Relaxed structures from a DFT study of these cases:
- an O vacancy with added N near the interface of amorphous Al2O3 on amorphous InGaZn4O7
- an O vacancy near the interface of amorphous Al2O3 on amorphous InGaZn4O7

They can include metastable forms and reference structures, such as a clean host or a free molecule. Learned potentials proposed many of the starting structures, and made any amorphous part.

A periodic cell (Al52Ga11In11NO154Zn44, charge +3, net moment 2 μB), relaxed in HSE06:
273
Lattice="11 0 0 0 11 0 0 0 25.5228" pbc="T T T"
Zn 3.428 4.511 0.007
Al 3.67 1.462 0.094
O 8.624 7.765 0.238
Zn 0.581 1.399 0.271
N 5.463 4.158 0.33
Al 10.745 4.639 0.288
Zn 2.216 7.119 0.412
Zn 5.118 8.621 0.441
Ga 6.675 0.524 0.56
Zn 10.569 7.971 0.579
O 7.055 9.757 0.643
O 3.238 8.918 0.772
In 7.838 5.827 0.887
O 3.007 5.713 1.411
O 6.09 7.191 1.413
Zn 8.651 2.292 1.503
O 4.008 1.999 1.726
O 10.464 1.6 1.862
O 6.901 1.4 2.148
O 7.819 3.997 2.146
O 10.908 4.527 2.063
O 0.898 7.655 2.103
In 7.775 8.491 2.192
Zn 4.52 6.522 2.413
In 5.758 3.202 2.518
Zn 1.382 5.739 2.6
O 8.723 6.623 2.655
Zn 2.425 8.977 2.679
O 1.742 10.764 2.91
Zn 10.803 10.93 2.868
O 9.578 9.396 2.953
Ga 3.087 1.029 3.072
Zn 0.377 2.86 3.168
O 4.864 4.902 3.409
Zn 10.537 7.758 3.638
O 3.835 7.939 3.616
O 6.98 9.612 3.69
O 4.442 0.073 3.828
O 2.216 2.517 3.804
In 8.97 4.841 3.771
Zn 6.372 0.623 3.917
O 5.645 2.511 4.478
O 1.96 5.519 4.465
Zn 5.304 8.957 4.5
Ga 8.695 10.035 4.627
O 10.268 3.428 4.704
O 10.318 0.18 4.814
In 3.375 3.921 4.781
Zn 5.748 5.761 4.947
O 0.957 8.409 4.898
O 10.007 6.305 5.07
Zn 2.64 7.361 5.105
O 7.726 0.421 5.413
O 7.59 5.064 5.353
Zn 0.958 10.319 5.451
O 6.379 7.422 5.599
Zn 4.317 0.554 5.721
O 9.001 8.619 5.739
In 0.417 4.86 5.792
Zn 9.458 1.541 5.992
Ga 8.146 6.907 5.965
O 2.473 0.278 6.21
O 4.673 4.643 6.158
O 5.063 9.787 6.228
In 6.498 3.249 6.27
O 1.886 3.619 6.673
In 10.765 7.925 6.678
O 3.31 7.743 6.859
Zn 6.649 10.82 6.947
O 5.43 1.473 7.065
Zn 1.587 1.689 7.079
O 8.25 2.486 7.178
Zn 5.416 8.189 7.301
O 0.794 9.528 7.429
Zn 2.915 9.624 7.417
O 0.628 6.166 7.464
O 10.766 1.49 7.605
O 8.828 6.979 7.751
Zn 4.734 5.127 8.045
O 6.292 4.043 8.261
Zn 2.402 6.817 8.255
O 6.779 9.589 8.427
Ga 2.019 3.867 8.547
Zn 4.284 1.206 8.605
Zn 9.767 2.877 8.571
O 5.657 6.762 8.561
Zn 0.101 10.848 8.661
Zn 7.054 2.365 8.84
O 2.616 2.158 8.923
Zn 7.344 5.636 8.905
Zn 10.29 5.732 8.992
O 3.892 10.325 8.952
O 3.155 5.142 9.161
In 8.367 8.54 9.215
O 0.438 4.008 9.425
O 8.833 4.484 9.353
O 9.573 10.145 9.694
O 2.395 7.766 9.866
O 5.735 1.399 9.956
O 8.625 2.049 10.084
Zn 5.728 10.24 10.083
O 10.494 7.149 10.279
O 1.218 10.978 10.266
O 7.579 7.084 10.445
Zn 5.57 7.292 10.417
In 2.889 9.625 10.707
Ga 8.626 0.38 10.82
In 2.181 1.699 10.99
Ga 8.468 3.681 11.112
Ga 1.134 7.274 11.07
Zn 3.505 5.11 11.24
O 4.8 8.854 11.259
O 7.261 10.318 11.29
Ga 5.448 2.477 11.395
O 6.648 3.894 11.363
Zn 0.463 4.392 11.393
Zn 10.843 9.991 11.42
O 3.753 3.189 11.597
Zn 9.042 6.928 11.739
O 3.493 0.326 11.849
O 9.658 4.925 11.838
O 4.981 6.135 11.941
O 1.745 5.774 12.052
O 1.243 8.818 12.06
O 9.813 0.413 12.204
O 0.778 2.653 12.181
O 9.453 8.616 12.667
Zn 6.503 5.302 12.773
O 8.488 2.628 12.859
Zn 4.75 7.825 12.963
Zn 7.812 9.563 12.967
O 5.658 1.619 13.121
Ga 10.221 1.982 13.133
Al 4.157 0.526 13.432
O 8.042 6.188 13.616
Zn 0.07 8.54 13.687
Zn 9.708 5.24 13.782
O 3.042 7.508 13.883
Zn 4.3 3.272 13.979
Al 2.018 6.064 14.014
Ga 7.126 2.44 14.059
O 6.395 8.254 14.087
Zn 1.613 2.634 14.158
O 2.711 4.415 14.237
O 0.245 6.619 14.224
O 6.182 4.059 14.338
O 4.284 9.95 14.313
O 0.237 1.214 14.416
O 3.262 1.629 14.383
O 10.512 3.664 14.395
O 7.248 10.631 14.537
O 1.284 9.587 14.85
Al 2.902 8.901 14.924
Al 7.649 7.273 14.961
Al 5.873 9.685 15.147
Al 0.403 10.954 15.53
O 7.796 1.899 15.706
Al 8.216 0.21 15.849
O 9.161 7.73 15.819
O 9.741 10.366 15.895
O 4.377 5.694 15.961
O 1.838 6.037 16.011
Al 0.139 6.689 16.044
Al 10.723 3.717 16.106
Al 2.967 4.434 16.107
Al 5.874 4.718 16.052
O 4.563 3.238 16.161
O 1.481 3.243 16.255
O 6.973 6.282 16.272
O 5.319 0.076 16.539
O 10.071 5.357 16.581
O 3.219 8.412 16.584
O 6.618 8.875 16.583
Al 9.744 8.938 16.936
Al 4.748 1.704 16.991
O 0.883 0.48 17.06
O 7.278 4.063 17.114
O 0.335 8.17 17.087
O 9.812 2.793 17.237
Al 3.475 6.536 17.305
Al 1.584 1.953 17.48
Al 7.916 2.414 17.519
Al 8.448 5.357 17.462
O 7.814 0.133 17.63
Al 6.459 7.473 17.743
Al 1.923 8.665 17.79
Al 6.262 10.233 17.776
O 3.255 1.46 17.933
O 3.087 4.754 17.888
O 6.036 2.143 18.19
O 5.038 6.59 18.313
O 7.792 6.623 18.616
O 2.44 7.229 18.619
O 9.351 9.351 18.632
O 1.048 2.929 18.862
O 5.924 8.938 18.881
O 2.132 10.016 18.869
O 8.731 1.917 19.134
Al 10.14 3.054 19.073
O 9.146 4.573 19.064
Al 8.903 0.145 19.248
Al 3.18 0.359 19.319
Al 2.383 4.152 19.323
Al 5.527 3.1 19.533
O 4.823 10.976 19.823
O 3.799 3.105 20.014
Al 5.128 6.112 19.984
Al 9.877 8.36 19.991
O 6.268 4.68 20.112
O 1.161 5.273 20.073
Al 8.211 5.632 20.101
O 10.552 0.18 20.249
O 0.605 8.351 20.16
Al 2.013 6.981 20.305
Al 4.907 9.026 20.341
Al 1.062 10.078 20.407
O 7.631 10.929 20.526
O 3.565 5.753 20.638
O 9.356 6.837 20.693
O 2.169 0.511 20.774
O 10.572 2.975 20.938
O 5.8 7.421 20.937
O 3.229 8.581 20.953
Al 6.044 0.499 21.101
O 5.999 2.344 21.096
Al 0.596 4.322 21.401
O 9.198 9.118 21.462
Al 10.809 1.359 21.649
Al 3.942 2.824 21.8
Al 6.56 3.96 21.942
O 7.955 5.216 21.902
O 5.501 9.741 21.886
O 2.252 3.702 22.034
O 1.86 6.757 22.125
Al 8.382 10.534 22.122
Al 8.975 7.53 22.273
O 0.84 10.102 22.383
Al 2.334 0.351 22.541
O 4.03 1.165 22.517
O 4.845 4.239 22.501
Al 3.426 5.537 22.47
O 9.337 1.013 22.574
Al 5.814 7.942 22.663
Al 2.915 8.222 22.704
O 10.742 4.932 22.843
O 6.808 0.471 22.906
O 1.105 1.636 22.975
O 7.755 3.24 23.137
O 4.292 7.084 23.093
O 7.496 7.596 23.216
Al 8.995 4.545 23.255
O 10.416 7.621 23.288
Al 10.642 9.394 23.549
O 3.243 9.985 23.492
Al 5.066 10.665 23.47
Al 8.02 1.606 23.599
Al 0.829 6.467 23.613
Al 1.727 3.26 23.761
O 8.858 9.834 23.789
O 2.347 5.168 23.977
O 1.922 7.999 24.21
O 5.809 9.056 24.183
Al 7.662 8.829 24.647
O 3.195 2.815 24.653
O 9.114 4.775 25.038
O 5.092 0.551 25.085
O 0.509 3.235 25.08
Al 2.149 9.691 25.058
O 6.264 4.805 25.186
O 0.304 9.663 25.191
O 8.064 1.474 25.31
O 0.378 6.216 25.366
O 2.229 0.447 25.512

A periodic cell (Al52Ga11In11NO154Zn44, charge +2, net moment 1 μB), relaxed in HSE06:
273
Lattice="11 0 0 0 11 0 0 0 25.5228" pbc="T T T"
O 2.184 0.422 0.016
Al 3.611 1.468 0.112
O 8.559 7.755 0.191
Zn 0.563 1.389 0.288
N 5.453 4.279 0.349
Al 10.88 4.588 0.445
Zn 2.213 7.105 0.421
Zn 5.058 8.631 0.447
Zn 10.535 7.947 0.509
Ga 6.643 0.564 0.551
O 7.031 9.798 0.654
O 3.176 8.923 0.774
In 7.849 5.806 0.89
Zn 8.647 2.351 1.436
O 3.007 5.706 1.413
O 6.073 7.218 1.408
O 3.953 2.017 1.736
O 10.447 1.626 1.873
O 6.886 1.457 2.124
O 0.878 7.662 2.098
O 7.868 4.022 2.198
O 0.007 4.519 2.203
In 7.756 8.495 2.168
In 5.766 3.301 2.409
Zn 4.504 6.55 2.391
Zn 1.456 5.78 2.654
O 8.746 6.648 2.651
Zn 2.38 8.983 2.666
Zn 10.772 10.943 2.847
O 9.559 9.414 2.937
O 1.718 10.774 2.978
Ga 3.082 1.038 3.08
Zn 0.389 2.825 3.237
O 4.874 4.963 3.415
Zn 10.52 7.762 3.597
O 3.822 7.973 3.605
O 6.972 9.632 3.668
O 4.45 0.083 3.822
In 9.007 4.856 3.786
Zn 6.361 0.691 3.875
O 2.22 2.496 3.879
O 5.599 2.587 4.42
O 2.017 5.523 4.508
Zn 5.287 9.008 4.465
Ga 8.675 10.053 4.604
In 3.455 3.91 4.741
O 10.306 0.192 4.805
O 10.266 3.41 4.77
Zn 5.758 5.803 4.934
O 0.963 8.414 4.871
O 10.044 6.31 5.07
Zn 2.659 7.375 5.1
O 7.708 0.458 5.371
O 7.605 5.101 5.354
Zn 0.975 10.332 5.381
O 6.38 7.457 5.597
Zn 4.308 0.567 5.708
O 8.999 8.632 5.718
In 0.458 4.863 5.796
Zn 9.466 1.591 5.947
Ga 8.141 6.93 5.956
O 2.468 0.283 6.204
In 6.492 3.274 6.236
O 4.697 4.669 6.158
O 5.057 9.806 6.216
In 10.776 7.932 6.636
O 1.905 3.624 6.695
O 3.316 7.754 6.861
Zn 6.649 10.841 6.91
O 5.422 1.499 7.036
Zn 1.581 1.707 7.042
O 8.236 2.491 7.154
Zn 5.408 8.203 7.279
O 0.796 9.53 7.407
Zn 2.901 9.635 7.398
O 0.633 6.182 7.467
O 10.766 1.506 7.591
O 8.828 6.988 7.739
Zn 4.745 5.141 8.037
O 6.305 4.056 8.249
Zn 2.405 6.815 8.245
O 6.787 9.62 8.401
Zn 9.764 2.887 8.544
O 5.67 6.779 8.545
Zn 4.286 1.208 8.581
Ga 2.035 3.862 8.556
Zn 0.104 10.855 8.627
Zn 7.053 2.372 8.812
O 2.627 2.154 8.933
Zn 7.362 5.643 8.874
O 3.896 10.325 8.931
Zn 10.308 5.737 8.987
O 3.172 5.142 9.163
In 8.36 8.547 9.18
O 8.849 4.488 9.335
O 0.453 4.015 9.43
O 9.578 10.141 9.666
O 5.743 1.396 9.93
O 2.401 7.754 9.862
O 8.629 2.05 10.063
Zn 5.729 10.242 10.058
O 1.222 10.968 10.239
O 10.501 7.141 10.29
O 7.591 7.091 10.423
Zn 5.585 7.288 10.404
In 2.893 9.617 10.677
Ga 8.63 0.377 10.785
In 2.189 1.684 10.981
Ga 8.477 3.671 11.096
Ga 1.143 7.266 11.07
Zn 3.523 5.101 11.223
O 4.806 8.851 11.234
O 6.659 3.878 11.335
O 7.262 10.325 11.269
Ga 5.47 2.452 11.387
Zn 0.473 4.374 11.393
Zn 10.848 9.982 11.382
O 3.781 3.181 11.605
Zn 9.041 6.934 11.727
O 3.507 0.309 11.817
O 9.664 4.904 11.824
O 4.996 6.129 11.93
O 1.76 5.763 12.039
O 1.247 8.82 12.045
O 9.814 0.399 12.171
O 0.774 2.622 12.164
O 9.446 8.62 12.671
Zn 6.511 5.27 12.751
O 8.474 2.602 12.869
Zn 4.752 7.826 12.938
Zn 7.821 9.6 12.954
O 5.674 1.57 13.104
Ga 10.208 1.954 13.123
Al 4.152 0.521 13.407
O 8.049 6.186 13.569
Zn 0.073 8.563 13.67
Zn 9.722 5.237 13.761
Zn 4.283 3.266 13.914
O 3.048 7.518 13.862
Al 2.032 6.063 13.989
O 6.402 8.297 14.024
Ga 7.125 2.378 14.083
Zn 1.589 2.613 14.136
O 2.712 4.412 14.207
O 0.252 6.633 14.179
O 3.237 1.642 14.303
O 10.54 3.649 14.344
O 6.167 4.014 14.294
O 4.273 9.964 14.318
O 0.191 1.184 14.427
O 7.272 10.641 14.555
Al 7.634 7.296 14.887
Al 2.899 8.898 14.924
O 1.276 9.579 14.857
Al 5.869 9.712 15.123
Al 0.385 10.938 15.56
O 7.796 1.86 15.752
O 9.105 7.726 15.824
Al 8.195 0.165 15.933
O 4.363 5.685 15.93
Al 5.854 4.699 15.995
O 1.841 6.028 15.966
Al 0.169 6.682 15.993
O 9.741 10.342 15.995
Al 10.752 3.688 16.057
Al 2.971 4.419 16.075
O 1.501 3.228 16.222
O 4.571 3.228 16.153
O 6.921 6.282 16.151
O 10.088 5.343 16.454
O 6.513 8.873 16.547
O 5.322 0.135 16.569
O 3.209 8.387 16.577
O 0.953 0.495 17.044
O 7.321 4.092 16.982
Al 9.709 8.878 17.002
Al 4.812 1.764 17.089
O 0.318 8.126 17.068
O 9.851 2.783 17.2
Al 8.455 5.42 17.238
Al 3.481 6.496 17.308
Al 1.632 1.97 17.48
Al 7.955 2.485 17.513
O 7.776 0.003 17.689
Al 6.406 7.455 17.656
Al 1.904 8.611 17.773
Al 6.169 10.206 17.818
O 3.054 4.746 17.851
O 3.288 1.483 17.983
O 6.126 2.254 18.236
O 5.056 6.507 18.299
O 7.861 6.686 18.398
O 2.446 7.197 18.616
O 9.349 9.252 18.716
O 5.882 8.832 18.847
O 2.084 9.959 18.849
O 1.089 2.935 18.858
O 9.148 4.559 18.925
Al 10.175 3.046 19.036
O 8.774 1.868 19.087
Al 8.894 0.079 19.255
Al 3.164 0.287 19.281
Al 2.459 4.157 19.342
Al 5.709 3.163 19.671
O 4.846 10.877 19.673
Al 8.09 5.609 19.793
O 3.932 3.25 20.033
Al 5.156 6.106 20.005
O 6.451 4.814 20.055
O 1.184 5.244 20.082
Al 9.805 8.25 20.113
O 10.553 0.137 20.239
O 0.55 8.247 20.169
Al 2 6.958 20.309
Al 4.85 8.981 20.298
Al 1.042 10.001 20.417
O 7.639 10.799 20.541
O 3.587 5.763 20.654
O 9.055 6.728 20.735
O 2.197 0.438 20.751
O 10.575 2.974 20.892
O 3.162 8.557 20.93
O 5.748 7.452 20.957
Al 6.039 0.406 21.055
O 5.863 2.172 21.108
Al 0.666 4.254 21.403
Al 10.76 1.351 21.605
O 9.305 9.013 21.634
Al 4.182 2.795 21.802
O 5.366 9.787 21.85
O 2.341 3.717 22.043
O 1.831 6.726 22.129
Al 8.371 10.434 22.162
Al 8.803 7.248 22.426
O 0.843 10.022 22.35
Al 2.296 0.356 22.521
O 9.289 0.989 22.499
Al 3.387 5.535 22.475
O 3.974 1.165 22.581
O 4.923 4.306 22.65
Al 5.697 8.086 22.665
Al 2.842 8.229 22.698
O 6.785 0.414 22.907
O 1.059 1.644 22.915
O 10.858 4.8 22.907
O 8.019 5.604 22.882
O 4.249 7.113 23.093
O 7.377 7.956 23.145
O 7.875 3.265 23.208
Al 6.589 4.518 23.226
O 10.345 7.472 23.334
Al 10.559 9.29 23.439
Al 7.999 1.569 23.548
Al 9.208 4.467 23.537
O 3.167 9.986 23.491
Al 4.983 10.739 23.477
Al 0.843 6.418 23.653
Al 1.748 3.262 23.752
O 8.87 9.914 23.87
O 2.357 5.176 24.001
O 1.892 7.956 24.213
O 5.664 9.157 24.218
O 3.185 2.798 24.643
Al 7.611 8.935 24.655
Al 2.083 9.673 25.034
O 5.059 0.615 25.098
O 0.574 3.213 25.126
O 6.413 4.805 25.066
O 0.256 9.604 25.112
O 8.027 1.494 25.275
O 9.241 4.59 25.298
O 0.389 6.174 25.415
Zn 3.557 4.546 25.455

A periodic cell (Al52Ga11In11NO154Zn44, charge +1), relaxed in HSE06:
273
Lattice="11 0 0 0 11 0 0 0 25.5228" pbc="T T T"
Zn 3.589 4.441 0.013
Al 3.604 1.384 0.081
N 5.519 3.953 0.114
O 8.599 7.752 0.234
Zn 0.572 1.363 0.252
Al 10.782 4.595 0.35
Zn 2.27 7.02 0.357
Zn 5.095 8.634 0.436
Ga 6.658 0.518 0.541
Zn 10.565 7.925 0.491
O 7.038 9.756 0.627
O 3.193 8.867 0.754
In 7.819 5.821 0.879
O 3.016 5.662 1.424
Zn 8.651 2.288 1.464
O 6.059 7.293 1.504
O 3.958 1.926 1.708
O 10.461 1.582 1.867
O 6.89 1.408 2.12
O 7.876 3.992 2.144
O 10.93 4.51 2.127
O 0.866 7.639 2.102
In 7.756 8.502 2.183
In 5.758 3.267 2.278
Zn 4.49 6.564 2.392
Zn 1.407 5.748 2.596
Zn 2.372 8.944 2.63
O 8.714 6.63 2.668
Zn 10.772 10.922 2.865
O 9.553 9.401 2.972
O 1.716 10.733 2.984
Ga 3.073 1.001 3.07
Zn 0.38 2.833 3.182
O 4.91 4.936 3.338
Zn 10.51 7.737 3.591
O 3.799 7.962 3.623
O 6.967 9.643 3.685
O 4.436 0.065 3.845
O 2.213 2.487 3.827
In 8.992 4.833 3.755
Zn 6.341 0.698 3.884
O 5.589 2.596 4.364
O 2.001 5.495 4.462
Zn 5.278 8.998 4.456
In 3.482 3.896 4.648
Ga 8.659 10.046 4.626
O 10.267 3.406 4.731
O 10.294 0.182 4.824
Zn 5.772 5.774 4.875
O 0.936 8.394 4.889
O 10.017 6.302 5.077
Zn 2.632 7.352 5.095
O 7.598 5.068 5.336
O 7.695 0.461 5.391
Zn 0.959 10.31 5.387
O 6.367 7.424 5.585
Zn 4.275 0.529 5.726
In 0.453 4.852 5.774
O 8.967 8.631 5.759
Ga 8.132 6.903 5.946
Zn 9.445 1.578 5.963
O 4.673 4.669 6.107
O 2.437 0.264 6.223
In 6.468 3.257 6.209
O 5.057 9.781 6.221
In 10.753 7.919 6.641
O 1.864 3.613 6.703
O 3.28 7.745 6.863
Zn 6.63 10.83 6.92
O 5.392 1.492 7.028
Zn 1.552 1.699 7.053
O 8.215 2.499 7.157
Zn 5.377 8.174 7.262
O 0.763 9.516 7.433
Zn 2.855 9.616 7.433
O 0.606 6.168 7.465
O 10.735 1.496 7.609
O 8.787 6.958 7.747
Zn 4.708 5.139 7.994
O 6.27 4.059 8.22
Zn 2.372 6.807 8.254
O 6.767 9.627 8.424
O 5.632 6.772 8.548
Zn 4.26 1.212 8.587
Zn 9.735 2.884 8.559
Ga 2.002 3.858 8.559
Zn 0.073 10.849 8.649
Zn 7.022 2.386 8.813
O 2.588 2.144 8.927
Zn 7.329 5.641 8.865
O 3.866 10.328 8.943
Zn 10.277 5.732 8.988
O 3.148 5.139 9.149
In 8.339 8.538 9.174
O 0.422 4.016 9.443
O 8.812 4.487 9.351
O 9.539 10.14 9.685
O 5.712 1.412 9.936
O 2.369 7.761 9.866
O 8.59 2.054 10.075
Zn 5.707 10.246 10.074
O 10.475 7.136 10.294
O 1.191 10.969 10.26
O 7.561 7.097 10.428
Zn 5.553 7.285 10.409
In 2.866 9.621 10.698
Ga 8.596 0.383 10.808
In 2.158 1.692 10.99
Ga 8.443 3.679 11.111
Ga 1.115 7.269 11.08
Zn 3.493 5.103 11.238
O 4.779 8.85 11.245
O 7.217 10.357 11.311
Ga 5.424 2.471 11.396
O 6.625 3.89 11.357
Zn 0.438 4.392 11.405
Zn 10.807 9.975 11.407
O 3.726 3.181 11.552
Zn 9.008 6.945 11.741
O 3.482 0.316 11.836
O 9.629 4.916 11.845
O 4.966 6.137 11.944
O 1.732 5.77 12.053
O 1.221 8.82 12.059
O 9.8 0.424 12.174
O 0.748 2.645 12.179
O 9.428 8.648 12.655
Zn 6.482 5.287 12.781
O 8.463 2.624 12.883
Zn 4.738 7.837 12.964
Zn 7.772 9.584 12.981
O 5.637 1.615 13.126
Ga 10.192 1.971 13.134
Al 4.131 0.529 13.425
O 8.021 6.216 13.591
Zn 0.041 8.563 13.692
Zn 9.676 5.247 13.79
O 3.022 7.523 13.877
Zn 4.298 3.256 14.041
Al 2.007 6.066 14.023
Ga 7.114 2.406 14.1
O 6.384 8.315 14.051
Zn 1.576 2.646 14.152
O 2.702 4.41 14.224
O 0.22 6.64 14.207
O 3.212 1.64 14.329
O 6.178 4.044 14.335
O 4.255 9.972 14.336
O 0.19 1.216 14.43
O 10.515 3.688 14.403
O 7.226 10.666 14.56
Al 7.602 7.298 14.945
Al 2.876 8.909 14.936
O 1.256 9.604 14.858
Al 5.845 9.724 15.177
Al 0.369 10.968 15.562
O 7.79 1.881 15.758
O 9.111 7.747 15.818
Al 8.155 0.178 15.935
Al 5.878 4.752 16.045
O 4.331 5.672 15.953
O 1.809 6.024 15.975
Al 0.138 6.698 16.029
O 9.713 10.374 15.954
Al 10.749 3.728 16.114
Al 2.945 4.433 16.11
O 4.58 3.228 16.168
O 6.812 6.342 16.172
O 1.49 3.232 16.257
O 5.317 0.119 16.587
O 10.109 5.368 16.598
O 3.195 8.398 16.585
O 6.542 8.895 16.589
O 7.351 4.113 17.033
Al 9.713 8.92 16.969
O 0.896 0.52 17.065
Al 4.814 1.758 17.092
O 0.317 8.164 17.072
O 9.822 2.844 17.259
Al 3.489 6.505 17.334
Al 1.625 1.971 17.516
Al 7.928 2.467 17.537
Al 8.563 5.291 17.554
O 7.762 0.063 17.698
Al 6.457 7.419 17.699
Al 1.902 8.628 17.796
O 3.048 4.747 17.88
Al 6.169 10.212 17.875
O 3.289 1.472 17.968
O 6.12 2.243 18.242
O 5.026 6.555 18.328
O 7.796 6.561 18.52
O 2.425 7.194 18.613
O 9.408 9.378 18.669
O 2.136 9.995 18.839
O 1.089 2.928 18.899
O 6 8.81 18.901
O 8.77 1.882 19.122
Al 10.18 3.038 19.103
O 9.17 4.544 19.132
Al 8.916 0.117 19.248
Al 3.239 0.291 19.277
Al 2.477 4.17 19.39
O 4.927 10.851 19.607
Al 5.705 3.13 19.699
O 3.906 3.169 20.029
O 6.418 4.738 20.048
Al 5.188 6.034 19.997
O 1.174 5.255 20.088
Al 9.917 8.44 20.069
Al 8.14 5.58 20.151
O 0.647 8.339 20.161
O 10.605 0.173 20.265
Al 2.024 6.953 20.31
Al 4.934 8.889 20.317
Al 1.121 10.065 20.421
O 9.213 6.959 20.52
O 3.601 5.681 20.636
O 7.696 10.806 20.554
O 2.307 0.433 20.775
O 10.573 2.964 20.939
O 3.245 8.489 20.924
Al 6.074 0.357 21.033
O 5.811 7.363 20.968
O 5.825 2.098 21.11
Al 0.653 4.264 21.408
Al 10.777 1.358 21.657
O 9.407 9.111 21.658
Al 4.124 2.7 21.778
O 5.448 9.743 21.826
O 2.299 3.69 22.032
O 8.357 5.475 22.104
O 1.87 6.684 22.121
Al 8.399 10.484 22.191
Al 8.933 7.236 22.252
O 0.891 10.045 22.357
O 9.283 1.056 22.543
Al 3.38 5.442 22.477
Al 2.319 0.319 22.561
O 3.979 1.117 22.645
O 4.776 4.14 22.713
Al 5.8 7.905 22.686
Al 2.924 8.155 22.692
O 6.804 0.411 22.922
O 1.075 1.614 22.938
O 10.895 4.753 22.945
O 4.292 7.014 23.082
O 7.493 7.706 23.182
Al 9.09 4.52 23.346
O 10.399 7.447 23.268
O 7.665 3.318 23.366
Al 10.567 9.265 23.38
O 3.228 9.906 23.481
Al 5.028 10.654 23.454
Al 7.976 1.605 23.579
Al 0.856 6.375 23.635
Al 1.698 3.274 23.763
Al 6.09 3.99 23.85
O 8.863 9.878 23.861
O 2.366 5.133 24.029
O 1.934 7.905 24.19
O 5.758 9.049 24.168
Al 7.658 8.842 24.635
O 3.09 2.737 24.695
Al 2.094 9.601 25.003
O 5.065 0.52 25.091
O 0.49 3.181 25.118
O 9.173 4.734 25.116
O 6.273 5.219 25.12
O 0.267 9.547 25.062
O 8.062 1.443 25.293
O 0.407 6.167 25.404
O 2.174 0.344 25.508
